Relaxed structures: I23 Bi12GeO20(110) on Fd-3m Si(111)

2 cells of Bi12GeO20(110) on 11 of Si(111), with [001] along [2-31]; the film is strained by +1.8% and −4.6% in the plane and +1.8% along its normal. The learned potential PET-MAD placed the film on the substrate, for up to three pairs of terminations. DFT then relaxed up to 6 Å on each side of the interface, with the rest of the substrate held and the rest of the film rigid, and the same atoms of each slab alone.

The interface (72 Bi, 6 Ge, 11 H, 120 O and 176 Si atoms), relaxed in r2SCAN+rVV10:
385
Lattice="-1.9202 9.9774 0 -13.441 -3.3258 0 0 0 60.48" pbc="T T F"
H -13.43 -3.32 6.544
H -11.509 0.006 6.544
H -7.669 0.006 6.544
H -3.829 0.006 6.544
H -13.43 3.332 6.544
H -9.589 3.332 6.544
H -5.749 3.332 6.544
H -1.909 3.332 6.544
H -11.509 6.657 6.544
H -7.669 6.657 6.544
H -3.829 6.657 6.544
Si -13.432 -3.322 8.038
Si -11.512 0.004 8.038
Si -7.672 0.004 8.038
Si -3.832 0.004 8.038
Si -13.432 3.33 8.038
Si -9.592 3.33 8.038
Si -5.752 3.33 8.038
Si -1.911 3.33 8.038
Si -11.512 6.656 8.038
Si -7.672 6.656 8.038
Si -3.832 6.656 8.038
Si -11.513 -2.215 8.794
Si -13.433 1.111 8.794
Si -9.593 1.111 8.794
Si -5.753 1.111 8.794
Si -1.913 1.111 8.794
Si -11.513 4.437 8.794
Si -7.673 4.437 8.794
Si -3.833 4.437 8.794
Si -9.593 7.763 8.794
Si -5.753 7.763 8.794
Si -1.913 7.763 8.794
Si -11.512 -2.214 11.143
Si -13.432 1.112 11.143
Si -9.591 1.112 11.143
Si -5.751 1.112 11.143
Si -1.911 1.112 11.143
Si -11.512 4.438 11.143
Si -7.671 4.438 11.143
Si -3.831 4.438 11.143
Si -9.591 7.764 11.143
Si -5.751 7.764 11.143
Si -1.911 7.764 11.143
Si -13.431 -1.106 11.922
Si -9.591 -1.106 11.922
Si -5.751 -1.106 11.922
Si -11.511 2.22 11.922
Si -7.671 2.22 11.922
Si -3.831 2.22 11.922
Si -13.431 5.546 11.922
Si -9.591 5.546 11.922
Si -5.751 5.546 11.922
Si -1.911 5.546 11.922
Si -3.831 8.872 11.922
Si -13.441 -1.109 14.269
Si -9.601 -1.109 14.269
Si -5.76 -1.109 14.269
Si -11.521 2.217 14.269
Si -7.681 2.217 14.269
Si -3.84 2.217 14.269
Si -13.441 5.543 14.269
Si -9.601 5.543 14.269
Si -5.76 5.543 14.269
Si -1.92 5.543 14.269
Si -3.84 8.869 14.269
Si -11.521 0 15.053
Si -7.681 0 15.053
Si -3.84 0 15.053
Si 0 0 15.053
Si -13.441 3.326 15.053
Si -9.601 3.326 15.053
Si -5.76 3.326 15.053
Si -1.92 3.326 15.053
Si -11.521 6.652 15.053
Si -7.681 6.652 15.053
Si -3.84 6.652 15.053
Si -11.521 0 17.405
Si -7.681 0 17.405
Si -3.84 0 17.405
Si 0 0 17.405
Si -13.441 3.326 17.405
Si -9.601 3.326 17.405
Si -5.76 3.326 17.405
Si -1.92 3.326 17.405
Si -11.521 6.652 17.405
Si -7.681 6.652 17.405
Si -3.84 6.652 17.405
Si -11.521 -2.217 18.189
Si -13.441 1.109 18.189
Si -9.601 1.109 18.189
Si -5.76 1.109 18.189
Si -1.92 1.109 18.189
Si -11.521 4.434 18.189
Si -7.681 4.434 18.189
Si -3.84 4.434 18.189
Si -9.601 7.76 18.189
Si -5.76 7.76 18.189
Si -1.92 7.76 18.189
Si -11.521 -2.217 20.54
Si -13.441 1.109 20.54
Si -9.601 1.109 20.54
Si -5.76 1.109 20.54
Si -1.92 1.109 20.54
Si -11.521 4.434 20.54
Si -7.681 4.434 20.54
Si -3.84 4.434 20.54
Si -9.601 7.76 20.54
Si -5.76 7.76 20.54
Si -1.92 7.76 20.54
Si -13.441 -1.109 21.324
Si -9.601 -1.109 21.324
Si -5.76 -1.109 21.324
Si -11.521 2.217 21.324
Si -7.681 2.217 21.324
Si -3.84 2.217 21.324
Si -13.441 5.543 21.324
Si -9.601 5.543 21.324
Si -5.76 5.543 21.324
Si -1.92 5.543 21.324
Si -3.84 8.869 21.324
Si -13.441 -1.109 23.676
Si -9.601 -1.109 23.676
Si -5.76 -1.109 23.676
Si -11.521 2.217 23.676
Si -7.681 2.217 23.676
Si -3.84 2.217 23.676
Si -13.441 5.543 23.676
Si -9.601 5.543 23.676
Si -5.76 5.543 23.676
Si -1.92 5.543 23.676
Si -3.84 8.869 23.676
Si -11.521 0 24.46
Si -7.681 0 24.46
Si -3.84 0 24.46
Si 0 0 24.46
Si -13.441 3.326 24.46
Si -9.601 3.326 24.46
Si -5.76 3.326 24.46
Si -1.92 3.326 24.46
Si -11.521 6.652 24.46
Si -7.681 6.652 24.46
Si -3.84 6.652 24.46
Si -11.563 0.029 26.802
Si -7.676 -0.041 26.829
Si -0.063 0.008 26.819
Si -13.475 3.292 26.817
Si -9.565 3.307 26.772
Si -5.746 3.326 26.816
Si -1.933 3.309 26.849
Si -11.497 6.672 26.8
Si -7.694 6.663 26.822
Si -3.884 6.673 26.816
Si -3.835 0.017 26.858
Si -11.511 4.413 27.42
Si -11.55 -2.214 27.452
Si -9.609 1.094 27.536
Si -5.782 1.115 27.61
Si -7.667 4.434 27.565
Si -3.833 4.466 27.61
Si -1.948 7.759 27.574
Si -13.483 1.092 27.698
Si -9.587 7.733 27.722
Si -5.797 7.776 27.652
Si -1.933 1.125 27.773
Si -11.561 -2.222 29.749
Si -11.474 4.426 29.72
Si -9.639 1.069 29.871
Si -7.686 4.377 29.907
Si -2.021 7.751 29.934
Si -5.81 1.076 29.963
Si -3.855 4.518 29.976
Si -5.854 7.839 30.027
Si -13.523 1.053 30.123
Si -9.526 7.74 30.136
Si -1.864 1.088 30.238
Si -13.454 5.491 30.269
Si -9.657 -1.181 30.575
Si -11.572 2.246 30.568
Si -3.889 2.28 30.686
Si -5.845 5.581 30.722
Si -7.765 2.172 30.75
Si -9.585 5.406 30.768
Si -1.951 5.62 30.909
Si -3.885 8.792 30.864
Si -13.276 -1.171 30.976
Si -5.767 -1.009 31.045
O -9.777 4.953 32.344
O -7.94 2.104 32.397
O -5.878 5.444 32.389
O -12.629 -1.21 32.501
O -2.037 5.853 32.565
Bi -12.178 6.114 32.632
Bi -5.147 2.904 33.068
Bi -10.157 -0.521 33.168
Bi -10.958 2.726 33.211
O -14.288 5.733 33.158
O -8.197 -1.369 33.374
O -1.536 1.249 33.384
Bi -4.328 6.388 33.601
Bi -2.972 -0.166 33.782
O -12.111 4.375 33.9
Bi -6.634 -0.143 34.056
O -10.681 -2.278 34.219
Bi -8.191 3.566 34.155
Bi -14.385 3.713 34.228
O -4.037 4.375 34.172
Bi -13.077 -2.542 34.28
O -4.311 1.421 34.332
O -12.517 1.706 34.364
O -7.035 8.232 34.384
Bi -2.017 3.521 34.949
Bi -9.755 6.786 34.975
O -2.607 8.298 34.952
O -7.953 1.726 35.142
O -5.092 6.684 35.671
O -7.46 -1.304 35.894
O -2.504 0.057 35.897
Ge -12.218 0.889 35.918
O -9.881 3.617 35.897
O -1.889 5.443 35.893
Ge -6.688 7.407 35.89
O -13.455 -0.371 36.044
O -10.615 0.21 35.987
O -7.85 6.072 35.981
O -2.995 2.922 36.72
O -10.766 6.399 36.766
Bi -3.281 8.454 36.938
Bi -9.001 1.832 36.97
Bi -11.694 4.327 37.018
Bi -4.112 1.019 37.068
Bi -10.699 -2.12 37.275
O -12.422 1.994 37.275
Bi -4.952 4.472 37.314
O -6.677 8.405 37.317
O -13.418 -3.259 37.515
O -7.535 3.418 37.637
O -6.983 0.747 37.833
O -14.662 4.087 37.808
Bi -7.215 -1.303 38.087
Bi -1.454 5.349 38.087
Bi -0.692 1.882 38.311
Bi -8.372 5.207 38.311
O -9.358 -1.041 38.478
O -3.597 5.61 38.478
O -2.796 0.524 38.642
O -10.476 3.85 38.642
O -4.876 2.804 38.718
O -12.557 6.13 38.718
O -12.004 -1.128 38.76
O -6.243 5.524 38.76
Bi -11.307 0.852 39.482
Bi -5.546 7.504 39.482
Bi -6.642 2.102 39.561
Bi -14.322 5.428 39.561
O -5.303 0.514 40.308
O -13.209 0.761 40.325
O -12.984 3.839 40.308
O -7.449 7.412 40.325
O -0.809 1.02 40.391
O -8.489 4.346 40.391
O -7.734 -0.607 40.605
O -1.974 6.045 40.605
Bi -3.267 1.225 40.724
Bi -10.947 4.551 40.724
Bi -9.444 -1.889 40.966
Bi -3.683 4.762 40.966
O -10.561 -0.146 41.275
O -4.801 6.506 41.275
O -3.199 -0.752 41.421
O -10.88 2.574 41.421
O -5.851 3.388 41.672
O -13.531 6.713 41.672
Bi -6.033 -1.002 41.754
Bi -13.714 2.323 41.754
Bi -13.268 -1.366 41.971
Bi -7.508 5.285 41.971
Bi -8.967 1.769 42.159
Bi -3.206 8.42 42.159
O -1.48 3.389 42.301
O -9.16 6.715 42.301
O -9.169 -1.563 43.145
O -3.408 5.089 43.145
O -0.928 0.422 43.163
O -4.027 1.758 43.156
Ge -5.633 2.46 43.164
O -8.609 3.748 43.163
O -11.708 5.084 43.156
Ge -13.314 5.785 43.164
O -6.773 1.11 43.252
O -14.453 4.436 43.252
O -9.76 1.31 44.032
O -3.999 7.961 44.032
Bi -2.352 3.454 44.2
Bi -10.032 6.78 44.2
Bi -10.789 -0.662 44.342
Bi -5.028 5.989 44.342
Bi -3.978 -0.461 44.567
Bi -11.659 2.865 44.567
O -5.771 3.517 44.579
O -13.452 6.843 44.579
O -6.682 -1.602 44.867
O -14.363 1.724 44.867
O -13.681 -0.909 45.062
O -7.92 5.742 45.062
Bi -0.494 0.36 45.364
Bi -8.175 3.686 45.364
Bi -7.412 0.219 45.587
Bi -1.652 6.87 45.587
O -2.637 0.622 45.754
O -10.318 3.947 45.754
O -9.516 -1.139 45.919
O -3.756 5.513 45.919
O -5.283 0.535 46.036
O -11.597 1.141 45.995
O -12.964 3.861 46.036
O -5.836 7.793 45.995
Bi -13.362 0.439 46.837
Bi -4.586 2.515 46.758
Bi -12.267 5.841 46.758
Bi -7.602 7.09 46.837
O -12.024 -1.149 47.585
O -6.489 2.424 47.602
O -6.263 5.502 47.585
O -14.169 5.75 47.602
O -7.529 -0.643 47.667
O -1.769 6.008 47.667
O -1.014 1.056 47.882
O -8.694 4.382 47.882
Bi -9.987 -0.438 48.001
Bi -4.227 6.214 48.001
Bi -2.723 -0.227 48.242
Bi -10.404 3.099 48.242
O -3.816 1.543 48.538
O -11.496 4.869 48.538
O -9.926 -2.412 48.711
O -4.165 4.24 48.711
O -12.678 1.624 48.917
O -6.917 8.276 48.917
Bi -12.743 -2.691 49.025
Bi -6.982 3.961 49.025
Bi -6.534 0.3 49.25
Bi -14.215 3.626 49.25
Bi -2.281 3.433 49.428
Bi -9.962 6.758 49.428
O -8.205 1.675 49.598
O -2.445 8.327 49.598
O -10.737 0.15 50.375
O -2.464 0.071 50.371
Ge -12.355 0.816 50.449
O -10.145 3.397 50.371
O -4.976 6.801 50.375
Ge -6.595 7.468 50.449
O -7.621 -1.218 50.487
O -1.861 5.434 50.487
O -13.481 -0.567 50.662
O -7.721 6.085 50.662
O -3.017 3.005 51.315
O -10.697 6.331 51.315
Bi -9.209 1.764 51.476
Bi -3.448 8.415 51.476
Bi -4.006 1.012 51.786
O -12.523 1.937 51.773
Bi -11.686 4.338 51.786
O -6.762 8.589 51.773
O -13.429 -3.303 52.042
O -7.668 3.349 52.042
Bi -10.6 -2.032 52.072
Bi -4.84 4.62 52.072
O -6.891 0.838 52.502
O -14.571 4.164 52.502
Bi -7.154 -1.217 52.601
Bi -1.394 5.434 52.601
Bi -0.733 1.953 52.712
Bi -8.413 5.279 52.712
O -9.221 -0.91 53.06
O -2.445 0.595 53.081
O -10.126 3.921 53.081
O -3.46 5.741 53.06
O -4.789 2.735 53.26
O -12.47 6.061 53.26
O -12.222 -1.789 53.678
O -6.461 4.862 53.678
Bi -6.741 2.618 53.882
Bi -14.422 5.944 53.882

The strained slab of I23 Bi12GeO20(110) alone (72 Bi, 6 Ge and 120 O atoms), relaxed in r2SCAN+rVV10:
198
Lattice="-1.9202 9.9774 0 -13.441 -3.3258 0 0 0 34.56" pbc="T T F"
Bi -4.758 3.041 6.585
Bi -12.438 6.366 6.585
O -11.754 -1.706 6.825
O -5.993 4.946 6.825
O -6.609 2.314 7.151
O -14.289 5.641 7.15
O -8.031 -0.763 7.323
O -2.271 5.889 7.323
O -1.264 1.193 7.541
O -8.944 4.518 7.541
Bi -10.164 -0.415 7.72
Bi -4.404 6.236 7.72
Bi -2.865 -0.174 7.856
Bi -10.546 3.152 7.856
O -4.09 1.482 7.963
O -11.77 4.808 7.963
O -4.179 4.187 8.384
O -11.859 7.512 8.384
Bi -12.968 -2.675 8.46
Bi -6.714 0.276 8.534
Bi -14.395 3.602 8.534
Bi -7.207 3.977 8.46
O -12.569 1.795 8.556
O -6.808 8.447 8.556
Bi -2.095 3.52 8.991
Bi -9.775 6.845 8.991
O -8.275 1.755 9.129
O -2.514 8.407 9.129
O -10.743 0.049 9.87
O -4.983 6.7 9.87
O -2.544 0.075 9.95
Ge -12.348 0.852 10.001
O -10.225 3.401 9.95
Ge -6.588 7.503 10.001
O -7.659 -1.231 10.056
O -13.515 -0.463 10.144
O -1.899 5.422 10.056
O -7.755 6.189 10.144
O -3.023 2.93 10.819
O -10.704 6.256 10.819
Bi -9.056 1.819 11.05
Bi -3.296 8.471 11.051
Bi -4.116 1.023 11.177
Bi -11.796 4.348 11.177
Bi -10.698 -2.156 11.406
Bi -4.937 4.496 11.406
O -12.404 1.833 11.457
O -6.643 8.485 11.458
O -13.42 -3.255 11.669
O -7.659 3.397 11.669
O -7.01 0.767 11.92
O -14.691 4.093 11.92
Bi -7.232 -1.299 12.194
Bi -1.472 5.353 12.194
Bi -0.709 1.886 12.417
Bi -8.389 5.212 12.417
O -9.375 -1.037 12.584
O -3.614 5.615 12.584
O -2.813 0.529 12.749
O -10.493 3.854 12.749
O -4.893 2.809 12.825
O -12.574 6.134 12.825
O -12.021 -1.123 12.866
O -6.26 5.528 12.866
Bi -11.324 0.857 13.588
Bi -5.563 7.508 13.588
Bi -6.659 2.106 13.667
Bi -14.339 5.432 13.667
O -5.32 0.518 14.415
O -13.226 0.765 14.431
O -13.001 3.844 14.415
O -7.466 7.417 14.431
O -0.826 1.024 14.497
O -8.507 4.35 14.497
O -7.751 -0.603 14.712
O -1.991 6.049 14.712
Bi -3.284 1.229 14.831
Bi -10.964 4.555 14.831
Bi -9.461 -1.885 15.072
Bi -3.7 4.767 15.072
O -10.578 -0.142 15.382
O -4.818 6.51 15.382
O -3.216 -0.748 15.527
O -10.897 2.578 15.527
O -5.868 3.392 15.778
O -13.549 6.718 15.778
Bi -6.051 -0.998 15.86
Bi -13.731 2.328 15.86
Bi -13.285 -1.362 16.077
Bi -7.525 5.29 16.077
Bi -8.984 1.773 16.265
Bi -3.223 8.425 16.265
O -1.497 3.394 16.408
O -9.177 6.719 16.408
O -9.186 -1.559 17.251
O -0.945 0.427 17.27
O -4.044 1.763 17.262
Ge -5.65 2.464 17.271
O -8.626 3.753 17.27
O -11.725 5.089 17.262
O -3.425 5.093 17.251
Ge -13.331 5.79 17.271
O -6.79 1.115 17.359
O -14.47 4.44 17.359
O -9.777 1.314 18.138
O -4.016 7.965 18.138
Bi -2.369 3.458 18.306
Bi -10.05 6.784 18.306
Bi -10.806 -0.658 18.449
Bi -5.045 5.994 18.449
Bi -3.995 -0.456 18.673
Bi -11.676 2.87 18.673
O -5.788 3.522 18.686
O -13.469 6.847 18.686
O -6.699 -1.598 18.974
O -14.38 1.728 18.974
O -13.698 -0.905 19.169
O -7.937 5.747 19.169
Bi -0.511 0.364 19.47
Bi -8.192 3.69 19.47
Bi -7.429 0.223 19.693
Bi -1.669 6.875 19.693
O -2.654 0.626 19.861
O -10.335 3.952 19.861
O -9.533 -1.134 20.025
O -3.773 5.517 20.025
O -5.3 0.54 20.142
O -11.614 1.146 20.101
O -12.981 3.865 20.142
O -5.853 7.797 20.101
Bi -13.379 0.443 20.943
Bi -4.603 2.519 20.865
Bi -12.284 5.845 20.865
Bi -7.619 7.095 20.943
O -12.041 -1.145 21.691
O -6.506 2.428 21.708
O -6.28 5.507 21.691
O -14.186 5.754 21.708
O -7.546 -0.639 21.774
O -1.786 6.013 21.774
O -1.031 1.06 21.988
O -8.711 4.386 21.988
Bi -10.004 -0.434 22.107
Bi -4.244 6.218 22.107
Bi -2.74 -0.222 22.349
Bi -10.421 3.104 22.349
O -3.833 1.547 22.645
O -11.513 4.873 22.645
O -9.943 -2.408 22.818
O -4.182 4.244 22.818
O -12.695 1.629 23.024
O -6.934 8.28 23.024
Bi -12.76 -2.686 23.131
Bi -6.999 3.965 23.131
Bi -6.551 0.304 23.357
Bi -14.232 3.63 23.357
Bi -2.299 3.437 23.534
Bi -9.979 6.763 23.534
O -8.223 1.68 23.704
O -2.462 8.331 23.704
O -2.482 0.076 24.478
O -10.754 0.154 24.481
O -10.162 3.401 24.478
O -4.994 6.806 24.481
O -7.638 -1.213 24.593
Ge -12.373 0.82 24.556
O -1.878 5.438 24.593
Ge -6.612 7.472 24.556
O -13.498 -0.562 24.769
O -7.738 6.089 24.769
O -3.034 3.009 25.421
O -10.714 6.335 25.421
Bi -9.226 1.768 25.582
Bi -3.465 8.42 25.582
Bi -4.023 1.017 25.893
O -12.54 1.941 25.88
Bi -11.703 4.342 25.893
O -6.779 8.593 25.88
O -0.005 0.028 26.148
O -7.686 3.353 26.148
Bi -10.617 -2.027 26.178
Bi -4.857 4.624 26.178
O -6.908 0.842 26.609
O -14.588 4.168 26.609
Bi -7.171 -1.213 26.708
Bi -1.411 5.438 26.708
Bi -0.75 1.958 26.818
Bi -8.43 5.284 26.818
O -9.238 -0.906 27.167
O -2.462 0.599 27.187
O -10.143 3.925 27.187
O -3.477 5.746 27.167
O -4.806 2.739 27.366
O -12.487 6.065 27.366
O -12.239 -1.785 27.784
O -6.478 4.867 27.784
Bi -6.758 2.622 27.989
Bi -14.439 5.948 27.989
